Relaxed structures from a DFT study of the reaction GaCl3(g) → GaCl2* + Cl* (dissociative adsorption; GaCl2 goes to the N atom and Cl to the Ga atom) at two bonded surface atoms (bare Ga and bare N) on clean GaN(10-10)

They can include metastable forms and reference structures, such as a clean host or a free molecule. Learned potentials proposed many of the starting structures, and made any amorphous part.

A slab (Cl3Ga49H16N48), relaxed in r2SCAN+rVV10 with the first 48 atoms held:
116
Lattice="12.7076 0 0 0 10.3482 0 0 0 25" pbc="T T F"
H 0 4.658 6
H 3.177 4.658 6
H 6.354 4.658 6
H 9.531 4.658 6
H 0 9.832 6
H 3.177 9.832 6
H 6.354 9.832 6
H 9.531 9.832 6
H 0 2.281 6.529
H 3.177 2.281 6.529
H 6.354 2.281 6.529
H 9.531 2.281 6.529
H 0 7.455 6.529
H 3.177 7.455 6.529
H 6.354 7.455 6.529
H 9.531 7.455 6.529
Ga 0 0 7.483
Ga 3.177 0 7.483
Ga 6.354 0 7.483
Ga 9.531 0 7.483
N 0 1.949 7.483
N 3.177 1.949 7.483
N 6.354 1.949 7.483
N 9.531 1.949 7.483
Ga 0 5.174 7.483
Ga 3.177 5.174 7.483
Ga 6.354 5.174 7.483
Ga 9.531 5.174 7.483
N 0 7.123 7.483
N 3.177 7.123 7.483
N 6.354 7.123 7.483
N 9.531 7.123 7.483
Ga 1.589 2.587 8.4
Ga 4.765 2.587 8.4
Ga 7.942 2.587 8.4
Ga 11.119 2.587 8.4
N 1.589 4.536 8.4
N 4.765 4.536 8.4
N 7.942 4.536 8.4
N 11.119 4.536 8.4
Ga 1.589 7.761 8.4
Ga 4.765 7.761 8.4
Ga 7.942 7.761 8.4
Ga 11.119 7.761 8.4
N 1.589 9.71 8.4
N 4.765 9.71 8.4
N 7.942 9.71 8.4
N 11.119 9.71 8.4
N 1.589 1.927 10.219
N 4.765 1.923 10.216
N 7.935 1.927 10.227
N 11.119 1.924 10.223
Ga 1.591 5.135 10.246
Ga 4.763 5.145 10.228
Ga 7.952 5.138 10.236
Ga 11.125 5.133 10.248
N 1.591 7.097 10.218
N 4.768 7.101 10.218
N 7.93 7.1 10.23
N 11.117 7.097 10.223
Ga 1.587 10.309 10.243
Ga 4.764 10.306 10.243
Ga 7.941 10.307 10.246
Ga 11.119 10.305 10.246
Ga 0.002 2.585 11.109
Ga 3.184 2.573 11.113
Ga 6.339 2.568 11.127
Ga 9.528 2.586 11.109
N 6.345 4.512 11.138
Ga 0.003 7.759 11.109
Ga 3.184 7.768 11.113
Ga 6.337 7.774 11.133
Ga 9.526 7.76 11.112
N 0.008 4.521 11.17
N 3.196 4.516 11.17
N 9.534 4.523 11.162
N -0.001 9.695 11.161
N 3.175 9.7 11.151
N 6.352 9.705 11.16
N 9.53 9.696 11.161
N 0.001 1.903 13.002
N 3.171 1.908 12.972
N 6.332 1.907 13.019
N 9.528 1.901 13
Ga 3.156 5.156 13.035
Ga 6.411 5.157 12.973
N -0.001 7.073 13.002
N 3.179 7.084 12.964
N 6.328 7.089 13.021
N 9.526 7.076 13.003
Ga 0.011 5.129 13.099
Ga 9.543 5.131 13.088
Ga 0.002 10.3 13.087
Ga 3.18 10.294 13.073
Ga 6.339 10.29 13.09
Ga 9.527 10.3 13.086
Ga 1.593 2.713 13.642
Ga 7.935 2.71 13.636
Ga 11.118 2.717 13.641
Ga 1.595 7.891 13.636
Ga 11.118 7.896 13.641
Ga 7.933 7.893 13.65
Ga 4.733 2.578 13.808
Ga 4.73 7.868 13.812
N 1.615 4.511 13.901
N 4.816 4.51 13.873
N 7.934 4.509 13.854
N 11.127 4.508 13.894
N 1.59 9.683 13.88
N 4.756 9.696 13.889
N 7.938 9.686 13.883
N 11.118 9.687 13.886
Ga 5.053 4.8 15.713
Cl 4.176 6.887 16.03
Cl 4.277 2.573 16.125
Cl 6.699 4.842 17.059

A slab (Cl3Ga49H16N48), relaxed in r2SCAN+rVV10 with the first 48 atoms held:
116
Lattice="12.7076 0 0 0 10.3482 0 0 0 25" pbc="T T F"
H 0 4.658 6
H 3.177 4.658 6
H 6.354 4.658 6
H 9.531 4.658 6
H 0 9.832 6
H 3.177 9.832 6
H 6.354 9.832 6
H 9.531 9.832 6
H 0 2.281 6.529
H 3.177 2.281 6.529
H 6.354 2.281 6.529
H 9.531 2.281 6.529
H 0 7.455 6.529
H 3.177 7.455 6.529
H 6.354 7.455 6.529
H 9.531 7.455 6.529
Ga 0 0 7.483
Ga 3.177 0 7.483
Ga 6.354 0 7.483
Ga 9.531 0 7.483
N 0 1.949 7.483
N 3.177 1.949 7.483
N 6.354 1.949 7.483
N 9.531 1.949 7.483
Ga 0 5.174 7.483
Ga 3.177 5.174 7.483
Ga 6.354 5.174 7.483
Ga 9.531 5.174 7.483
N 0 7.123 7.483
N 3.177 7.123 7.483
N 6.354 7.123 7.483
N 9.531 7.123 7.483
Ga 1.589 2.587 8.4
Ga 4.765 2.587 8.4
Ga 7.942 2.587 8.4
Ga 11.119 2.587 8.4
N 1.589 4.536 8.4
N 4.765 4.536 8.4
N 7.942 4.536 8.4
N 11.119 4.536 8.4
Ga 1.589 7.761 8.4
Ga 4.765 7.761 8.4
Ga 7.942 7.761 8.4
Ga 11.119 7.761 8.4
N 1.589 9.71 8.4
N 4.765 9.71 8.4
N 7.942 9.71 8.4
N 11.119 9.71 8.4
N 1.589 1.927 10.219
N 4.766 1.923 10.216
N 7.935 1.927 10.228
N 11.119 1.924 10.223
Ga 1.591 5.136 10.246
Ga 4.763 5.145 10.228
Ga 7.952 5.137 10.236
Ga 11.126 5.133 10.248
N 1.591 7.096 10.218
N 4.768 7.101 10.218
N 7.93 7.1 10.23
N 11.118 7.097 10.223
Ga 1.586 10.309 10.243
Ga 4.764 10.306 10.243
Ga 7.941 10.307 10.246
Ga 11.119 10.305 10.246
Ga 0.002 2.585 11.11
Ga 3.184 2.573 11.113
Ga 6.339 2.568 11.128
Ga 9.528 2.586 11.109
N 6.345 4.513 11.138
Ga 0.003 7.759 11.109
Ga 3.184 7.768 11.113
Ga 6.337 7.774 11.133
Ga 9.526 7.76 11.112
N 0.009 4.521 11.17
N 3.196 4.516 11.169
N 9.534 4.523 11.162
N -0.001 9.695 11.161
N 3.174 9.7 11.151
N 6.352 9.705 11.161
N 9.53 9.695 11.161
N 0.001 1.903 13.002
N 3.171 1.908 12.972
N 6.332 1.907 13.019
N 9.528 1.901 13
Ga 3.156 5.156 13.035
Ga 6.411 5.157 12.974
N 0 7.073 13.002
N 3.179 7.085 12.963
N 6.328 7.089 13.022
N 9.526 7.076 13.003
Ga 0.011 5.129 13.098
Ga 9.543 5.131 13.088
Ga 0.002 10.301 13.087
Ga 3.18 10.294 13.074
Ga 6.339 10.29 13.09
Ga 9.527 10.299 13.087
Ga 1.593 2.714 13.642
Ga 7.936 2.709 13.636
Ga 11.118 2.717 13.641
Ga 1.596 7.891 13.636
Ga 11.118 7.896 13.641
Ga 7.933 7.893 13.651
Ga 4.734 2.578 13.808
Ga 4.73 7.868 13.811
N 1.616 4.511 13.9
N 4.815 4.511 13.873
N 7.935 4.508 13.853
N 11.127 4.508 13.894
N 1.59 9.683 13.881
N 4.756 9.695 13.888
N 7.938 9.686 13.883
N 11.118 9.687 13.886
Ga 5.046 4.801 15.715
Cl 4.164 6.882 16.032
Cl 4.271 2.577 16.126
Cl 6.698 4.848 17.053

A slab (Cl3Ga49H16N48), relaxed in r2SCAN+rVV10 with the first 48 atoms held:
116
Lattice="12.7076 0 0 0 10.3482 0 0 0 25" pbc="T T F"
H 0 4.658 6
H 3.177 4.658 6
H 6.354 4.658 6
H 9.531 4.658 6
H 0 9.832 6
H 3.177 9.832 6
H 6.354 9.832 6
H 9.531 9.832 6
H 0 2.281 6.529
H 3.177 2.281 6.529
H 6.354 2.281 6.529
H 9.531 2.281 6.529
H 0 7.455 6.529
H 3.177 7.455 6.529
H 6.354 7.455 6.529
H 9.531 7.455 6.529
Ga 0 0 7.483
Ga 3.177 0 7.483
Ga 6.354 0 7.483
Ga 9.531 0 7.483
N 0 1.949 7.483
N 3.177 1.949 7.483
N 6.354 1.949 7.483
N 9.531 1.949 7.483
Ga 0 5.174 7.483
Ga 3.177 5.174 7.483
Ga 6.354 5.174 7.483
Ga 9.531 5.174 7.483
N 0 7.123 7.483
N 3.177 7.123 7.483
N 6.354 7.123 7.483
N 9.531 7.123 7.483
Ga 1.589 2.587 8.4
Ga 4.765 2.587 8.4
Ga 7.942 2.587 8.4
Ga 11.119 2.587 8.4
N 1.589 4.536 8.4
N 4.765 4.536 8.4
N 7.942 4.536 8.4
N 11.119 4.536 8.4
Ga 1.589 7.761 8.4
Ga 4.765 7.761 8.4
Ga 7.942 7.761 8.4
Ga 11.119 7.761 8.4
N 1.589 9.71 8.4
N 4.765 9.71 8.4
N 7.942 9.71 8.4
N 11.119 9.71 8.4
N 1.581 1.929 10.213
N 4.767 1.924 10.213
N 7.929 1.92 10.235
N 11.117 1.921 10.229
Ga 1.582 5.14 10.238
Ga 4.78 5.131 10.242
Ga 7.939 5.133 10.248
Ga 11.116 5.135 10.248
N 1.589 7.103 10.224
N 4.779 7.091 10.206
N 7.944 7.104 10.218
N 11.126 7.108 10.233
Ga 1.565 10.322 10.212
Ga 4.796 10.319 10.212
Ga 7.932 10.305 10.269
Ga 11.121 10.305 10.267
N 3.177 9.649 11.04
Ga 3.183 2.628 11.076
Ga 9.52 2.584 11.121
Ga 12.705 2.593 11.114
N 3.173 4.549 11.137
Ga 3.205 7.706 11.117
Ga 0.01 7.762 11.119
Ga 6.347 7.755 11.127
Ga 9.523 7.757 11.123
Ga 6.335 2.58 11.152
N 6.358 4.511 11.157
N 9.532 4.522 11.161
N 12.706 4.529 11.166
N 0.031 9.704 11.22
N 6.323 9.702 11.216
N 9.531 9.695 11.186
Ga 3.196 10.34 12.776
N 3.163 1.907 12.889
N 6.354 7.086 12.945
N 0.005 1.908 13.021
N 9.522 1.899 13.018
N 0.03 7.112 13.029
N 3.211 7.092 13.006
N 9.534 7.083 13.018
N 6.311 1.883 13.053
Ga 0.01 5.139 13.092
Ga 3.193 5.132 13.074
Ga 6.338 5.129 13.086
Ga 9.524 5.13 13.088
Ga 0.021 10.33 13.143
Ga 9.52 10.299 13.119
Ga 6.324 10.296 13.154
Ga 1.612 2.733 13.621
Ga 7.914 2.712 13.659
Ga 11.111 2.731 13.65
Ga 1.639 7.875 13.656
Ga 7.915 7.862 13.677
Ga 11.118 7.897 13.66
Ga 4.708 2.673 13.795
N 4.758 4.488 13.837
N 1.599 4.52 13.872
N 7.937 4.505 13.869
N 11.124 4.524 13.879
Ga 4.818 7.721 13.922
N 4.609 9.661 13.931
N 7.922 9.664 13.917
N 11.14 9.69 13.917
N 1.746 9.733 13.96
Ga 3.289 9.997 15.335
Cl 3.833 1.799 15.937
Cl 5.327 7.162 15.965
Cl 2.624 8.992 17.088

A slab (Cl3Ga49H16N48), relaxed in r2SCAN+rVV10 with the first 48 atoms held:
116
Lattice="12.7076 0 0 0 10.3482 0 0 0 25" pbc="T T F"
H 0 4.658 6
H 3.177 4.658 6
H 6.354 4.658 6
H 9.531 4.658 6
H 0 9.832 6
H 3.177 9.832 6
H 6.354 9.832 6
H 9.531 9.832 6
H 0 2.281 6.529
H 3.177 2.281 6.529
H 6.354 2.281 6.529
H 9.531 2.281 6.529
H 0 7.455 6.529
H 3.177 7.455 6.529
H 6.354 7.455 6.529
H 9.531 7.455 6.529
Ga 0 0 7.483
Ga 3.177 0 7.483
Ga 6.354 0 7.483
Ga 9.531 0 7.483
N 0 1.949 7.483
N 3.177 1.949 7.483
N 6.354 1.949 7.483
N 9.531 1.949 7.483
Ga 0 5.174 7.483
Ga 3.177 5.174 7.483
Ga 6.354 5.174 7.483
Ga 9.531 5.174 7.483
N 0 7.123 7.483
N 3.177 7.123 7.483
N 6.354 7.123 7.483
N 9.531 7.123 7.483
Ga 1.589 2.587 8.4
Ga 4.765 2.587 8.4
Ga 7.942 2.587 8.4
Ga 11.119 2.587 8.4
N 1.589 4.536 8.4
N 4.765 4.536 8.4
N 7.942 4.536 8.4
N 11.119 4.536 8.4
Ga 1.589 7.761 8.4
Ga 4.765 7.761 8.4
Ga 7.942 7.761 8.4
Ga 11.119 7.761 8.4
N 1.589 9.71 8.4
N 4.765 9.71 8.4
N 7.942 9.71 8.4
N 11.119 9.71 8.4
N 1.592 1.931 10.223
N 4.766 1.931 10.208
N 7.93 1.926 10.219
N 11.104 1.928 10.229
Ga 1.58 5.133 10.24
Ga 4.768 5.143 10.225
Ga 7.952 5.126 10.242
N 1.597 7.1 10.228
N 4.763 7.101 10.216
N 7.941 7.095 10.223
N 11.124 7.094 10.221
Ga 1.587 10.316 10.245
Ga 4.766 10.327 10.225
Ga 7.954 10.316 10.24
Ga 11.119 10.314 10.249
Ga 11.113 5.124 10.251
Ga 3.198 2.579 11.122
Ga 6.346 2.578 11.15
Ga 12.697 2.581 11.11
N 6.335 4.522 11.145
Ga 0 7.76 11.111
Ga 3.188 7.764 11.11
Ga 6.35 7.755 11.104
Ga 9.535 7.76 11.111
N 6.339 9.689 11.139
Ga 9.499 2.573 11.158
N 0.004 4.521 11.167
N 3.193 4.526 11.158
N 9.527 4.513 11.163
N 0.008 9.696 11.167
N 3.196 9.699 11.172
N 9.534 9.695 11.162
Ga 6.406 0 12.986
N 3.182 1.937 12.972
N 6.321 1.945 12.965
N 9.493 1.906 13.031
N 12.697 1.901 13.004
Ga 3.116 5.143 13.005
Ga 6.443 5.103 13.001
N 9.542 7.048 12.99
N 0.012 7.075 13.004
N 3.201 7.096 13.011
N 6.333 7.061 12.987
Ga 3.165 10.338 13.042
Ga 9.513 5.091 13.098
Ga 12.695 5.124 13.094
Ga 0.001 10.305 13.095
Ga 9.534 10.315 13.102
Ga 1.583 2.717 13.619
Ga 1.591 7.902 13.646
Ga 7.949 7.851 13.617
Ga 11.115 7.882 13.64
Ga 11.09 2.702 13.654
Ga 4.789 7.852 13.745
N 7.928 9.637 13.812
Ga 7.893 2.632 13.927
N 1.596 4.513 13.887
N 4.763 4.497 13.896
N 7.933 4.494 13.895
N 11.118 4.498 13.89
N 1.614 9.697 13.891
N 11.125 9.673 13.888
Ga 4.753 2.494 14.024
N 4.803 9.718 13.97
Cl 4.773 5.392 15.437
Ga 4.983 0.632 15.554
Cl 7.522 1.688 15.956
Cl 4.847 9.79 17.326
